Relaxed structures from a DFT study of OH adsorbed on Mo/N-terminated β-Mo2N(001)

They can include metastable forms and reference structures, such as a clean host or a free molecule. Learned potentials proposed many of the starting structures, and made any amorphous part.

A slab (HMo72N36O), relaxed in rev-vdW-DF2 with the first 72 atoms held:
110
Lattice="12.0037 0 0 -3.0009 9.0027 0 0 0 25" pbc="T T F"
Mo 1.511 1.5 6
Mo 7.512 1.5 6
Mo -1.49 4.501 6
Mo 4.511 4.501 6
Mo 1.51 7.502 6
Mo 7.512 7.502 6
N 0.01 0 6.094
N 6.012 0 6.094
N 3.011 3.001 6.094
N 9.013 3.001 6.094
N 0.01 6.002 6.094
N 6.012 6.002 6.094
Mo 4.511 1.5 6.188
Mo 10.513 1.5 6.188
Mo 1.511 4.501 6.188
Mo 7.512 4.501 6.188
Mo -1.49 7.502 6.188
Mo 4.511 7.502 6.188
Mo 3.011 0 7.997
Mo 9.013 0 7.997
Mo 0.01 3.001 7.997
Mo 6.012 3.001 7.997
Mo 3.011 6.002 7.997
Mo 9.013 6.002 7.997
N 1.511 1.5 8.091
N 7.512 1.5 8.091
N -1.49 4.501 8.091
N 4.511 4.501 8.091
N 1.51 7.502 8.091
N 7.512 7.502 8.091
Mo 0.01 0 8.185
Mo 6.012 0 8.185
Mo 3.011 3.001 8.185
Mo 9.013 3.001 8.185
Mo 0.01 6.002 8.185
Mo 6.012 6.002 8.185
Mo 4.511 1.5 9.993
Mo 10.513 1.5 9.993
Mo 1.511 4.501 9.993
Mo 7.512 4.501 9.993
Mo -1.49 7.502 9.993
Mo 4.511 7.502 9.993
N 3.011 0 10.088
N 9.013 0 10.088
N 0.01 3.001 10.088
N 6.012 3.001 10.088
N 3.011 6.002 10.088
N 9.013 6.002 10.088
Mo 1.511 1.5 10.182
Mo 7.512 1.5 10.182
Mo -1.49 4.501 10.182
Mo 4.511 4.501 10.182
Mo 1.51 7.502 10.182
Mo 7.512 7.502 10.182
Mo 0.01 0 11.99
Mo 6.012 0 11.99
Mo 3.011 3.001 11.99
Mo 9.013 3.001 11.99
Mo 0.01 6.002 11.99
Mo 6.012 6.002 11.99
N 4.511 1.5 12.084
N 10.513 1.5 12.084
N 1.511 4.501 12.084
N 7.512 4.501 12.084
N -1.49 7.502 12.084
N 4.511 7.502 12.084
Mo 3.011 0 12.178
Mo 9.013 0 12.178
Mo 0.01 3.001 12.178
Mo 6.012 3.001 12.178
Mo 3.011 6.002 12.178
Mo 9.013 6.002 12.178
N -2.98 8.998 14.049
N 6.007 0.008 14.058
N 3.009 3.004 14.069
N 9.021 3.005 14.056
N 0.014 5.999 14.067
N 6.006 6.001 14.058
Mo 7.518 7.5 14.095
Mo 1.51 1.5 14.164
Mo 7.501 1.51 14.151
Mo -1.501 4.521 14.178
Mo 4.509 4.537 14.184
Mo 1.502 7.508 14.161
Mo 4.51 1.496 14.266
Mo 10.517 1.496 14.255
Mo 1.525 4.507 14.273
Mo 7.529 4.498 14.254
Mo -1.464 7.523 14.258
Mo 4.516 7.487 14.255
Mo 0.048 0.044 16.047
Mo 8.997 0.016 15.957
Mo 9.053 2.944 16.05
Mo 0.005 3.003 15.987
Mo 5.998 2.977 15.964
Mo 3.018 6.002 15.995
Mo 8.907 5.953 16.042
Mo 0.007 8.992 15.986
Mo 3.021 2.997 16.066
Mo 6.103 5.926 16.107
Mo -0.001 5.995 16.062
Mo 3.037 8.971 16.052
N 7.501 7.6 16.183
N 1.534 1.519 16.343
N 7.49 1.511 16.327
N -1.491 4.493 16.34
N 4.506 4.503 16.343
N 1.508 7.499 16.329
O 7.511 5.59 17.706
H 7.538 4.685 18.073

A slab (HMo72N36O), relaxed in rev-vdW-DF2 with the first 72 atoms held:
110
Lattice="12.0037 0 0 -3.0009 9.0027 0 0 0 25" pbc="T T F"
Mo 1.511 1.5 6
Mo 7.512 1.5 6
Mo -1.49 4.501 6
Mo 4.511 4.501 6
Mo 1.51 7.502 6
Mo 7.512 7.502 6
N 0.01 0 6.094
N 6.012 0 6.094
N 3.011 3.001 6.094
N 9.013 3.001 6.094
N 0.01 6.002 6.094
N 6.012 6.002 6.094
Mo 4.511 1.5 6.188
Mo 10.513 1.5 6.188
Mo 1.511 4.501 6.188
Mo 7.512 4.501 6.188
Mo -1.49 7.502 6.188
Mo 4.511 7.502 6.188
Mo 3.011 0 7.997
Mo 9.013 0 7.997
Mo 0.01 3.001 7.997
Mo 6.012 3.001 7.997
Mo 3.011 6.002 7.997
Mo 9.013 6.002 7.997
N 1.511 1.5 8.091
N 7.512 1.5 8.091
N -1.49 4.501 8.091
N 4.511 4.501 8.091
N 1.51 7.502 8.091
N 7.512 7.502 8.091
Mo 0.01 0 8.185
Mo 6.012 0 8.185
Mo 3.011 3.001 8.185
Mo 9.013 3.001 8.185
Mo 0.01 6.002 8.185
Mo 6.012 6.002 8.185
Mo 4.511 1.5 9.993
Mo 10.513 1.5 9.993
Mo 1.511 4.501 9.993
Mo 7.512 4.501 9.993
Mo -1.49 7.502 9.993
Mo 4.511 7.502 9.993
N 3.011 0 10.088
N 9.013 0 10.088
N 0.01 3.001 10.088
N 6.012 3.001 10.088
N 3.011 6.002 10.088
N 9.013 6.002 10.088
Mo 1.511 1.5 10.182
Mo 7.512 1.5 10.182
Mo -1.49 4.501 10.182
Mo 4.511 4.501 10.182
Mo 1.51 7.502 10.182
Mo 7.512 7.502 10.182
Mo 0.01 0 11.99
Mo 6.012 0 11.99
Mo 3.011 3.001 11.99
Mo 9.013 3.001 11.99
Mo 0.01 6.002 11.99
Mo 6.012 6.002 11.99
N 4.511 1.5 12.084
N 10.513 1.5 12.084
N 1.511 4.501 12.084
N 7.512 4.501 12.084
N -1.49 7.502 12.084
N 4.511 7.502 12.084
Mo 3.011 0 12.178
Mo 9.013 0 12.178
Mo 0.01 3.001 12.178
Mo 6.012 3.001 12.178
Mo 3.011 6.002 12.178
Mo 9.013 6.002 12.178
N 6.008 0.005 14.061
N 3.009 3.002 14.068
N 9.019 3.004 14.057
N 0.014 5.999 14.066
N 6.005 6.002 14.053
Mo 7.511 7.508 14.095
N -2.982 8.999 14.052
Mo 1.507 1.5 14.165
Mo 7.497 1.511 14.158
Mo -1.499 4.521 14.174
Mo 4.508 4.535 14.18
Mo 1.502 7.51 14.163
Mo 4.514 1.499 14.269
Mo 10.513 1.495 14.26
Mo 1.524 4.504 14.273
Mo 7.528 4.495 14.251
Mo -1.465 7.52 14.259
Mo 4.522 7.484 14.26
Mo 8.994 0.012 15.964
Mo 9.056 2.949 16.049
Mo 0.005 3.001 15.987
Mo 5.994 2.977 15.96
Mo 8.904 5.949 16.024
Mo 3.014 5.997 15.995
Mo 0.006 8.991 15.985
Mo 0.053 0.039 16.051
Mo 3.02 2.998 16.064
Mo 6.119 5.922 16.102
Mo 0.009 5.994 16.062
Mo 3.041 8.97 16.055
N 7.503 7.599 16.192
N 1.535 1.52 16.344
N 7.491 1.519 16.333
N -1.49 4.495 16.333
N 4.512 4.506 16.338
N 1.511 7.501 16.332
O 7.534 5.421 17.695
H 7.558 6.112 18.383

A slab (HMo72N36O), relaxed in rev-vdW-DF2 with the first 72 atoms held:
110
Lattice="12.0037 0 0 -3.0009 9.0027 0 0 0 25" pbc="T T F"
Mo 1.511 1.5 6
Mo 7.512 1.5 6
Mo -1.49 4.501 6
Mo 4.511 4.501 6
Mo 1.51 7.502 6
Mo 7.512 7.502 6
N 0.01 0 6.094
N 6.012 0 6.094
N 3.011 3.001 6.094
N 9.013 3.001 6.094
N 0.01 6.002 6.094
N 6.012 6.002 6.094
Mo 4.511 1.5 6.188
Mo 10.513 1.5 6.188
Mo 1.511 4.501 6.188
Mo 7.512 4.501 6.188
Mo -1.49 7.502 6.188
Mo 4.511 7.502 6.188
Mo 3.011 0 7.997
Mo 9.013 0 7.997
Mo 0.01 3.001 7.997
Mo 6.012 3.001 7.997
Mo 3.011 6.002 7.997
Mo 9.013 6.002 7.997
N 1.511 1.5 8.091
N 7.512 1.5 8.091
N -1.49 4.501 8.091
N 4.511 4.501 8.091
N 1.51 7.502 8.091
N 7.512 7.502 8.091
Mo 0.01 0 8.185
Mo 6.012 0 8.185
Mo 3.011 3.001 8.185
Mo 9.013 3.001 8.185
Mo 0.01 6.002 8.185
Mo 6.012 6.002 8.185
Mo 4.511 1.5 9.993
Mo 10.513 1.5 9.993
Mo 1.511 4.501 9.993
Mo 7.512 4.501 9.993
Mo -1.49 7.502 9.993
Mo 4.511 7.502 9.993
N 3.011 0 10.088
N 9.013 0 10.088
N 0.01 3.001 10.088
N 6.012 3.001 10.088
N 3.011 6.002 10.088
N 9.013 6.002 10.088
Mo 1.511 1.5 10.182
Mo 7.512 1.5 10.182
Mo -1.49 4.501 10.182
Mo 4.511 4.501 10.182
Mo 1.51 7.502 10.182
Mo 7.512 7.502 10.182
Mo 0.01 0 11.99
Mo 6.012 0 11.99
Mo 3.011 3.001 11.99
Mo 9.013 3.001 11.99
Mo 0.01 6.002 11.99
Mo 6.012 6.002 11.99
N 4.511 1.5 12.084
N 10.513 1.5 12.084
N 1.511 4.501 12.084
N 7.512 4.501 12.084
N -1.49 7.502 12.084
N 4.511 7.502 12.084
Mo 3.011 0 12.178
Mo 9.013 0 12.178
Mo 0.01 3.001 12.178
Mo 6.012 3.001 12.178
Mo 3.011 6.002 12.178
Mo 9.013 6.002 12.178
N 6.014 6.003 14.027
N 0.014 0.002 14.057
N 6.012 0 14.064
N 3.01 3.003 14.06
N 9.012 3 14.065
Mo 4.529 4.518 14.148
N 0.009 6.002 14.064
Mo 7.498 7.489 14.135
Mo 1.512 1.501 14.162
Mo 7.514 1.498 14.167
Mo -1.496 4.503 14.166
Mo 1.513 7.503 14.162
Mo 4.519 1.509 14.264
Mo 10.503 1.49 14.265
Mo 1.522 4.512 14.261
Mo 7.502 4.515 14.273
Mo -1.503 7.491 14.261
Mo 4.523 7.488 14.272
Mo 9.03 0.02 15.967
Mo 0.007 3.01 15.974
Mo 5.998 2.973 15.966
Mo 2.982 5.98 15.969
Mo 9.033 6.026 15.969
Mo 0.013 8.995 15.975
Mo 0.029 0.023 16.052
Mo 6.004 0.003 16.057
Mo 2.995 2.979 16.057
Mo 9.02 2.996 16.058
Mo 0.01 6.001 16.059
Mo 6.003 5.991 16.171
N 1.51 1.501 16.332
N 7.513 1.498 16.341
N -1.492 4.504 16.334
N 4.496 4.482 16.278
N 1.51 7.5 16.332
N 7.527 7.519 16.256
O 6.051 6.039 18.122
H 5.438 5.438 18.581
